Relaxed surfaces of TlMgB5O10 (P21/c)

Miller indices refer to the conventional cell with roughly a = 8.5 Å, b = 7.6 Å, c = 12.2 Å, beta = 130.2°. A slab's termination, or an adsorbate's site, needn't be the most stable one. Unless it was free, the lattice is the bulk crystal's, which may come from another functional.

A (11-1) slab (40 B, 8 Mg, 80 O and 8 Tl atoms), relaxed in r2SCAN with the first 70 atoms held:
136
Lattice="9.4193 0 0 -0.5966 11.4188 0 0 0 26.2667" pbc="T T F"
B 2.113 4.088 8.896
B 6.71 2.223 9.193
O 7.758 1.208 9.261
O 4.128 7.23 9.399
B 4.331 1.445 9.458
O 6.101 9.506 9.458
O 7.133 3.499 9.725
Tl 6.789 5.947 9.696
B 4.95 10.197 9.692
O 1.301 10.02 9.93
O 5.525 1.762 10.028
O 4.712 4.788 9.985
B 1.702 8.619 9.956
O 0.469 0.424 10.197
O 3.247 1.011 10.192
O 2.513 3.914 10.286
O 0.517 7.74 10.326
B 8.676 1.217 10.412
B 8.284 3.659 10.437
O 9.136 2.63 10.633
B 8.743 8.273 10.702
Mg 0.932 5.754 10.819
B 3.668 7.301 10.828
O 8.522 9.628 10.767
B 0.239 10.564 10.795
B 3.576 4.717 10.919
O 8.479 4.94 10.919
O 2.75 8.444 10.958
O 4.755 10.541 11.016
O 7.659 7.497 11.056
O 2.957 6.043 11.166
O 7.965 0.748 11.627
O 4.88 7.431 11.639
Mg 2.883 10.356 11.815
Tl 2.378 2.2 11.877
Tl 6.445 9.218 11.889
Mg 5.94 1.063 11.951
O 3.942 3.988 12.127
O 0.858 10.671 12.139
O 5.866 5.376 12.6
O 1.164 3.921 12.71
O 4.068 0.878 12.75
O 6.073 2.975 12.808
O 0.343 6.479 12.847
B 5.247 6.702 12.848
B 5.154 4.118 12.939
Mg 7.891 5.665 12.947
B 8.584 0.855 12.971
O 0.301 1.79 12.999
B 0.08 3.145 13.065
O -0.313 8.788 13.134
B 0.539 7.76 13.329
O 8.306 3.679 13.44
B 0.146 10.202 13.355
O 6.309 7.505 13.48
O 5.575 10.408 13.574
O 8.354 10.995 13.57
O 3.298 9.657 13.738
O 7.521 1.399 13.837
B 7.121 2.8 13.81
O 4.111 6.63 13.781
O 1.69 7.92 14.041
B 3.873 1.222 14.074
Tl 2.033 5.472 14.071
O 2.721 1.913 14.309
B 4.491 9.974 14.308
O 4.694 4.189 14.367
O 1.065 10.211 14.505
B 2.113 9.196 14.573
B 6.71 7.331 14.871
O 7.241 6.915 5.947
O 3.419 10.28 6.335
Tl 1.977 8.777 6.446
Mg 5.515 7.104 6.775
O -0.313 8.296 6.8
O 5.871 0.205 6.895
B 7.965 7.177 7.04
O 0.545 10.427 6.976
O 0.151 1.553 7.066
O -0.109 3.954 7.102
O 3.518 7.256 7.062
O 5.487 9.213 7.149
B 8.88 9.594 7.176
B 4.518 10.283 7.226
Mg 7.872 0.636 7.379
B 5.414 1.345 7.467
B 0.522 2.786 7.453
O 7.7 10.088 7.667
O 6.363 2.283 7.768
O 8.636 6.126 7.847
B 0.053 5.084 7.874
O 5.523 5.427 7.932
O 4.162 1.498 8.067
O 3.255 4.553 8.109
B 6.564 9.129 8.118
O 7.099 7.8 8.173
O 1.603 2.826 8.326
Tl 1.862 0.494 8.386
B 3.283 7.502 8.389
B 4.456 4.916 8.623
O 2.098 8.164 8.65
O 4.091 10.464 8.679
O 1.031 5.087 8.861
O 7.79 6.332 14.905
O 4.73 0.955 15.089
O 6.724 3.253 15.117
B 4.366 6.503 15.144
B 5.54 3.915 15.378
O 7.221 8.593 15.44
Tl 6.962 10.921 15.379
B 2.255 2.288 15.648
O 1.719 3.617 15.594
O 5.566 6.867 15.658
O 4.661 9.921 15.699
O 3.299 5.99 15.833
O 0.179 5.288 15.923
B 8.764 6.331 15.897
O 2.46 9.135 15.998
O 1.121 1.328 16.098
B 8.299 8.631 16.318
B 3.408 10.074 16.3
Mg 0.95 10.78 16.389
B 4.302 1.136 16.542
B -0.059 1.819 16.591
O 3.332 2.205 16.618
B 0.854 4.239 16.728
O 5.303 4.16 16.705
O 8.923 7.459 16.672
O 8.673 9.862 16.706
O 8.275 0.986 16.79
O 2.95 11.214 16.872
O 9.133 3.117 16.971
Mg 3.306 4.312 16.99
Tl 6.844 2.638 17.321
O 5.4 1.138 17.434
O 1.58 4.501 17.819

A (11-1) slab with H added as an adsorbate (40 B, 1 H, 8 Mg, 80 O and 8 Tl atoms, net moment 1 μB), relaxed in r2SCAN with the first 39 atoms held:
137
Lattice="9.4193 0 0 -0.5966 11.4188 0 0 0 26.2667" pbc="T T F"
O 7.241 6.915 5.947
O 3.419 10.28 6.335
Tl 1.977 8.777 6.446
Mg 5.515 7.104 6.775
O -0.313 8.296 6.8
O 5.871 0.205 6.895
B 7.965 7.177 7.04
O 0.545 10.427 6.976
O 0.151 1.553 7.066
O -0.109 3.954 7.102
O 3.518 7.256 7.062
O 5.487 9.213 7.149
B 8.88 9.594 7.176
B 4.518 10.283 7.226
Mg 7.872 0.636 7.379
B 5.414 1.345 7.467
B 0.522 2.786 7.453
O 7.7 10.088 7.667
O 6.363 2.283 7.768
O 8.636 6.126 7.847
B 0.053 5.084 7.874
O 5.523 5.427 7.932
O 4.162 1.498 8.067
O 3.255 4.553 8.109
B 6.564 9.129 8.118
O 7.099 7.8 8.173
O 1.603 2.826 8.326
Tl 1.862 0.494 8.386
B 3.283 7.502 8.389
B 4.456 4.916 8.623
O 2.098 8.164 8.65
O 4.091 10.464 8.679
B 2.113 4.088 8.896
O 1.031 5.087 8.861
B 6.71 2.223 9.193
O 7.758 1.208 9.261
O 4.128 7.23 9.399
B 4.331 1.445 9.458
O 6.101 9.506 9.458
O 7.157 3.502 9.677
Tl 6.721 6.003 9.672
B 4.941 10.167 9.698
O 1.267 9.997 9.88
O 5.515 1.768 10.031
O 4.688 4.748 10.001
B 1.674 8.599 9.964
O 3.202 1.046 10.115
O 0.429 0.412 10.207
O 2.448 3.898 10.314
O 0.498 7.721 10.335
B 8.629 1.203 10.433
B 8.273 3.651 10.456
O 9.109 2.607 10.678
B 8.705 8.24 10.678
O 8.476 9.596 10.698
B 0.202 10.514 10.744
B 3.67 7.281 10.829
B 3.564 4.691 10.922
O 8.482 4.923 10.939
Mg 0.928 5.782 10.856
O 7.638 7.45 11.045
O 2.731 8.427 10.966
O 4.733 10.518 11.036
O 2.947 6.029 11.152
O 7.866 0.745 11.601
O 4.896 7.402 11.618
Tl 2.239 2.18 11.806
Mg 2.838 10.295 11.834
Mg 5.849 1.061 11.963
Tl 6.476 9.237 12.004
O 0.791 10.607 12.079
O 3.877 3.976 12.16
O 5.846 5.311 12.617
O 3.86 0.856 12.675
O 6.003 2.907 12.828
B 5.259 6.66 12.826
O 1.121 3.776 12.873
Mg 7.888 5.561 12.91
O 0.455 6.394 12.905
B 8.45 0.745 12.963
B 5.107 4.069 12.978
O -0.304 8.669 13.02
O 0.201 1.645 13.061
B 0.011 3.002 13.179
B 0.013 10.117 13.231
O 6.363 7.429 13.449
B 0.557 7.691 13.387
O 8.158 10.808 13.399
O 8.242 3.567 13.496
O 4.116 6.636 13.739
O 7.395 1.269 13.845
O 3.138 9.645 13.817
O 5.474 10.22 13.789
B 7.025 2.707 13.87
B 3.678 1.134 14.011
Tl 2.157 5.334 14.078
O 1.553 7.932 14.291
O 2.578 1.803 14.411
O 4.646 4.105 14.393
B 4.362 9.762 14.422
O 0.86 10.241 14.4
B 1.92 9.286 14.625
O 4.625 0.742 14.903
O 7.835 6.238 14.9
B 6.69 7.243 14.874
B 4.377 6.479 15.097
O 6.636 3.08 15.178
O 7.129 8.488 15.43
B 5.463 3.721 15.46
O 5.585 6.703 15.629
Tl 6.619 11.139 15.646
B 2.265 2.091 15.806
O 3.274 6.102 15.82
O 4.495 9.447 15.772
O 1.985 3.537 15.922
O 0.362 5.318 15.889
B 8.82 6.318 15.859
O 2.163 9.476 16.093
O 1.042 1.327 16.208
B 4.501 1.014 16.276
B 8.157 8.583 16.31
Mg 0.578 10.768 16.272
O 8.908 7.449 16.641
B 3.42 9.386 16.63
O 3.342 1.621 16.7
B 9.3 1.918 16.725
O 5.092 3.896 16.745
B 0.858 4.193 16.719
O 8.404 9.834 16.769
O 5.536 0.584 17.019
O 8.222 1.154 16.964
Mg 3.348 4.572 17.019
O -0.137 3.241 17.061
O 1.512 4.784 17.881
O 3.556 9.315 17.972
H 4.466 9.449 18.247
Tl 6.586 2.553 18.31

A (11-1) slab with H added as an adsorbate (40 B, 1 H, 8 Mg, 80 O and 8 Tl atoms, net moment 1 μB), relaxed in r2SCAN with the first 39 atoms held:
137
Lattice="9.4193 0 0 -0.5966 11.4188 0 0 0 26.2667" pbc="T T F"
O 7.241 6.915 5.947
O 3.419 10.28 6.335
Tl 1.977 8.777 6.446
Mg 5.515 7.104 6.775
O -0.313 8.296 6.8
O 5.871 0.205 6.895
B 7.965 7.177 7.04
O 0.545 10.427 6.976
O 0.151 1.553 7.066
O -0.109 3.954 7.102
O 3.518 7.256 7.062
O 5.487 9.213 7.149
B 8.88 9.594 7.176
B 4.518 10.283 7.226
Mg 7.872 0.636 7.379
B 5.414 1.345 7.467
B 0.522 2.786 7.453
O 7.7 10.088 7.667
O 6.363 2.283 7.768
O 8.636 6.126 7.847
B 0.053 5.084 7.874
O 5.523 5.427 7.932
O 4.162 1.498 8.067
O 3.255 4.553 8.109
B 6.564 9.129 8.118
O 7.099 7.8 8.173
O 1.603 2.826 8.326
Tl 1.862 0.494 8.386
B 3.283 7.502 8.389
B 4.456 4.916 8.623
O 2.098 8.164 8.65
O 4.091 10.464 8.679
B 2.113 4.088 8.896
O 1.031 5.087 8.861
B 6.71 2.223 9.193
O 7.758 1.208 9.261
O 4.128 7.23 9.399
B 4.331 1.445 9.458
O 6.101 9.506 9.458
O 7.144 3.504 9.668
Tl 6.725 6.02 9.656
B 4.943 10.176 9.693
O 1.254 10.004 9.862
O 5.514 1.772 10.036
O 4.691 4.762 10.005
B 1.666 8.607 9.955
O 3.215 1.031 10.128
O 0.436 0.43 10.219
O 2.467 3.894 10.321
O 0.482 7.735 10.329
B 8.636 1.225 10.434
B 8.263 3.667 10.433
O 9.111 2.634 10.657
B 8.691 8.256 10.681
O 8.473 9.616 10.709
B 0.209 10.527 10.745
Mg 0.916 5.786 10.837
B 3.657 7.292 10.822
B 3.576 4.707 10.931
O 8.464 4.945 10.901
O 2.718 8.438 10.953
O 4.731 10.545 11.022
O 2.935 6.036 11.149
O 7.626 7.469 11.063
O 7.886 0.785 11.626
O 4.871 7.428 11.606
Tl 2.289 2.194 11.812
Mg 2.853 10.303 11.816
Mg 5.855 1.076 11.993
Tl 6.482 9.304 11.983
O 0.829 10.603 12.071
O 3.925 4.012 12.183
O 5.873 5.385 12.637
O 3.876 0.944 12.766
O 6.07 2.963 12.838
O 1.185 3.846 12.849
O 0.361 6.4 12.845
B 5.224 6.726 12.821
Mg 7.874 5.66 12.871
B 8.526 0.79 12.967
O 0.266 1.722 13.023
B 5.161 4.124 12.981
O -0.339 8.705 13.039
B 0.072 3.079 13.143
B 0.059 10.147 13.243
B 0.523 7.697 13.291
O 6.269 7.568 13.449
O 8.248 10.885 13.418
O 8.307 3.654 13.458
O 4.083 6.636 13.724
O 5.485 10.438 13.675
B 7.124 2.784 13.845
O 3.219 9.625 13.755
O 7.501 1.358 13.878
B 3.69 1.238 14.114
Tl 2.104 5.39 14.084
O 1.614 7.886 14.081
B 4.417 9.94 14.341
O 4.751 4.159 14.431
O 0.955 10.195 14.395
O 2.55 1.868 14.501
B 1.992 9.178 14.55
O 7.772 6.506 14.933
B 6.583 7.457 14.876
O 4.62 0.893 15.024
B 4.326 6.541 15.089
O 6.787 3.178 15.175
B 5.65 3.871 15.429
O 6.958 8.748 15.39
O 5.492 6.906 15.636
O 4.506 9.847 15.742
Tl 6.516 11.411 15.68
O 3.264 6.035 15.796
B 8.767 6.773 15.82
B 2.284 2.258 15.874
O 0.397 5.894 15.943
O 1.843 3.644 15.954
O 2.257 9.152 16.001
B 8.029 8.976 16.173
B 3.252 10.037 16.301
Mg 0.776 10.851 16.252
O 1.108 1.404 16.376
B 4.32 1.015 16.49
O 8.313 10.252 16.529
H 1.042 6.229 16.59
O 8.85 7.929 16.552
O 3.466 2.157 16.729
O 5.419 4.22 16.736
O 2.853 11.204 16.857
B 0.007 2 16.981
Mg 3.526 4.416 16.966
O 5.593 0.914 17.131
O 8.254 1.356 17.121
B 1.253 3.968 17.263
O 0.089 3.264 17.512
Tl 6.658 2.729 17.935
O 1.955 4.712 18.07

A (11-1) slab with H added as an adsorbate (40 B, 1 H, 8 Mg, 80 O and 8 Tl atoms, net moment 1 μB), relaxed in r2SCAN with the first 39 atoms held:
137
Lattice="9.4193 0 0 -0.5966 11.4188 0 0 0 26.2667" pbc="T T F"
O 7.241 6.915 5.947
O 3.419 10.28 6.335
Tl 1.977 8.777 6.446
Mg 5.515 7.104 6.775
O -0.313 8.296 6.8
O 5.871 0.205 6.895
B 7.965 7.177 7.04
O 0.545 10.427 6.976
O 0.151 1.553 7.066
O -0.109 3.954 7.102
O 3.518 7.256 7.062
O 5.487 9.213 7.149
B 8.88 9.594 7.176
B 4.518 10.283 7.226
Mg 7.872 0.636 7.379
B 5.414 1.345 7.467
B 0.522 2.786 7.453
O 7.7 10.088 7.667
O 6.363 2.283 7.768
O 8.636 6.126 7.847
B 0.053 5.084 7.874
O 5.523 5.427 7.932
O 4.162 1.498 8.067
O 3.255 4.553 8.109
B 6.564 9.129 8.118
O 7.099 7.8 8.173
O 1.603 2.826 8.326
Tl 1.862 0.494 8.386
B 3.283 7.502 8.389
B 4.456 4.916 8.623
O 2.098 8.164 8.65
O 4.091 10.464 8.679
B 2.113 4.088 8.896
O 1.031 5.087 8.861
B 6.71 2.223 9.193
O 7.758 1.208 9.261
O 4.128 7.23 9.399
B 4.331 1.445 9.458
O 6.101 9.506 9.458
Tl 6.747 5.999 9.637
O 7.132 3.506 9.658
B 4.941 10.175 9.69
O 1.247 9.998 9.859
O 5.521 1.763 10.031
O 4.694 4.771 9.999
B 1.664 8.607 9.957
O 0.444 0.425 10.191
O 3.227 1.036 10.152
O 2.478 3.885 10.301
O 0.485 7.728 10.342
B 8.656 1.229 10.415
B 8.253 3.67 10.416
O 9.104 2.643 10.631
B 8.701 8.258 10.694
O 8.483 9.617 10.739
B 0.216 10.535 10.743
B 3.647 7.291 10.824
B 3.569 4.697 10.907
O 8.442 4.956 10.879
Mg 0.913 5.749 10.86
O 2.718 8.443 10.958
O 4.745 10.528 11.032
O 7.625 7.477 11.07
O 2.931 6.034 11.151
O 7.938 0.757 11.612
O 4.846 7.437 11.638
Tl 2.399 2.196 11.892
Tl 6.419 9.221 11.924
Mg 2.89 10.3 11.868
Mg 5.932 1.129 11.997
O 3.919 3.987 12.144
O 0.846 10.634 12.074
O 5.832 5.396 12.643
O 1.17 3.924 12.679
O 6.091 3.004 12.787
O 4.069 0.889 12.852
B 8.562 0.87 12.948
Mg 7.833 5.652 12.896
O 0.304 6.448 12.871
B 5.196 6.717 12.859
O 0.292 1.792 12.965
B 0.081 3.15 13.039
B 5.139 4.112 12.975
O -0.343 8.766 13.093
B 0.496 7.733 13.327
B 0.118 10.183 13.27
O 8.323 3.698 13.405
O 6.238 7.565 13.499
O 8.335 10.984 13.511
O 7.514 1.41 13.817
B 7.128 2.839 13.823
O 4.055 6.62 13.758
O 3.314 9.584 13.804
O 5.588 10.36 13.784
Tl 2.074 5.42 14.012
O 1.619 7.892 14.089
B 3.795 1.232 14.172
O 2.561 1.79 14.364
O 4.679 4.088 14.38
B 4.48 9.923 14.441
O 1.052 10.216 14.388
B 2.049 9.164 14.566
O 7.666 6.348 14.929
B 6.564 7.375 14.923
O 6.775 3.259 15.121
B 4.277 6.498 15.133
O 4.62 1.01 15.224
B 5.567 3.806 15.423
Tl 6.932 11.097 15.425
O 7.078 8.617 15.494
O 1.624 3.61 15.555
B 2.048 2.22 15.654
O 5.433 6.904 15.683
O 3.2 5.969 15.803
O 4.527 9.937 15.841
O 0.153 5.366 15.889
B 8.668 6.381 15.871
O 0.886 1.337 16.043
O 2.307 9.135 16.013
B 8.181 8.668 16.309
B 3.246 10.064 16.344
Mg 0.808 10.804 16.266
B 4.08 1.117 16.603
B 9.159 1.899 16.609
B 0.689 4.207 16.56
O 8.847 7.505 16.647
O 3.083 2.164 16.683
O 5.219 4.057 16.7
O 8.573 9.907 16.679
Mg 3.31 4.222 16.785
O 8.047 1.166 16.853
O 2.747 11.206 16.906
O 9.168 3.215 17.002
O 5.149 1.21 17.555
O 1.488 4.632 17.723
H 4.939 0.684 18.329
Tl 6.758 3.115 18.309

A (11-1) slab with H added as an adsorbate (40 B, 1 H, 8 Mg, 80 O and 8 Tl atoms, net moment 1 μB), relaxed in r2SCAN with the first 39 atoms held:
137
Lattice="9.4193 0 0 -0.5966 11.4188 0 0 0 26.2667" pbc="T T F"
O 7.241 6.915 5.947
O 3.419 10.28 6.335
Tl 1.977 8.777 6.446
Mg 5.515 7.104 6.775
O -0.313 8.296 6.8
O 5.871 0.205 6.895
B 7.965 7.177 7.04
O 0.545 10.427 6.976
O 0.151 1.553 7.066
O -0.109 3.954 7.102
O 3.518 7.256 7.062
O 5.487 9.213 7.149
B 8.88 9.594 7.176
B 4.518 10.283 7.226
Mg 7.872 0.636 7.379
B 5.414 1.345 7.467
B 0.522 2.786 7.453
O 7.7 10.088 7.667
O 6.363 2.283 7.768
O 8.636 6.126 7.847
B 0.053 5.084 7.874
O 5.523 5.427 7.932
O 4.162 1.498 8.067
O 3.255 4.553 8.109
B 6.564 9.129 8.118
O 7.099 7.8 8.173
O 1.603 2.826 8.326
Tl 1.862 0.494 8.386
B 3.283 7.502 8.389
B 4.456 4.916 8.623
O 2.098 8.164 8.65
O 4.091 10.464 8.679
B 2.113 4.088 8.896
O 1.031 5.087 8.861
B 6.71 2.223 9.193
O 7.758 1.208 9.261
O 4.128 7.23 9.399
B 4.331 1.445 9.458
O 6.101 9.506 9.458
Tl 6.736 6.009 9.647
O 7.138 3.504 9.666
B 4.942 10.174 9.691
O 1.255 10.003 9.872
O 5.516 1.766 10.034
O 4.692 4.764 10.003
B 1.668 8.607 9.957
O 3.208 1.04 10.121
O 0.436 0.428 10.214
O 2.47 3.894 10.312
O 0.488 7.731 10.333
B 8.638 1.22 10.436
B 8.256 3.666 10.43
O 9.1 2.632 10.657
B 8.699 8.256 10.68
O 8.479 9.615 10.724
Mg 0.914 5.769 10.847
B 3.659 7.292 10.824
B 0.212 10.531 10.753
B 3.575 4.7 10.924
O 8.454 4.947 10.893
O 2.722 8.437 10.958
O 4.738 10.533 11.025
O 7.63 7.472 11.056
O 2.938 6.035 11.159
O 7.904 0.761 11.636
O 4.875 7.429 11.617
Tl 2.293 2.195 11.819
Mg 2.863 10.305 11.834
Mg 5.877 1.074 11.978
Tl 6.459 9.257 11.956
O 0.827 10.623 12.082
O 3.915 3.997 12.172
O 5.859 5.371 12.62
O 3.918 0.881 12.704
O 6.057 2.953 12.835
O 1.151 3.89 12.75
O 0.342 6.433 12.847
B 5.235 6.713 12.83
Mg 7.86 5.651 12.883
B 8.538 0.813 12.987
O 0.264 1.754 13.011
B 5.148 4.113 12.971
B 0.06 3.113 13.091
O -0.341 8.74 13.072
B 0.509 7.721 13.313
B 0.082 10.171 13.273
O 8.29 3.662 13.436
O 6.302 7.532 13.459
O 8.291 10.934 13.504
O 4.098 6.644 13.739
O 5.551 10.369 13.719
B 7.117 2.786 13.841
O 3.267 9.59 13.774
O 7.502 1.368 13.883
B 3.717 1.197 14.038
Tl 2.119 5.442 14.01
O 1.609 7.887 14.104
O 2.577 1.864 14.361
O 4.731 4.158 14.414
B 4.457 9.908 14.375
O 1.014 10.211 14.397
B 2.025 9.173 14.567
O 7.747 6.362 14.921
B 6.624 7.383 14.89
O 4.608 0.852 14.977
B 4.334 6.532 15.111
O 6.77 3.198 15.168
B 5.623 3.877 15.418
O 7.087 8.64 15.431
Tl 6.665 11.244 15.64
B 2.251 2.279 15.713
O 1.818 3.685 15.678
O 5.505 6.896 15.652
O 3.269 6.029 15.803
B 8.768 6.456 15.836
O 4.541 9.841 15.779
O 0.283 5.462 15.903
O 2.293 9.158 16.017
O 1.11 1.436 16.22
B 8.181 8.757 16.229
B 3.279 10.053 16.319
Mg 0.82 10.851 16.264
B 4.322 1.04 16.426
O 3.421 2.194 16.605
B 0.84 4.326 16.613
O 8.925 7.624 16.563
O 8.494 10.017 16.629
B -0.037 2.019 16.743
O 5.357 4.203 16.723
Mg 3.428 4.302 16.813
O 2.863 11.228 16.853
O 8.314 1.237 17.044
O -0.134 3.351 17.016
O 5.586 0.951 17.073
Tl 6.709 2.707 17.808
O 1.686 4.752 17.783
H 1.538 5.68 17.985
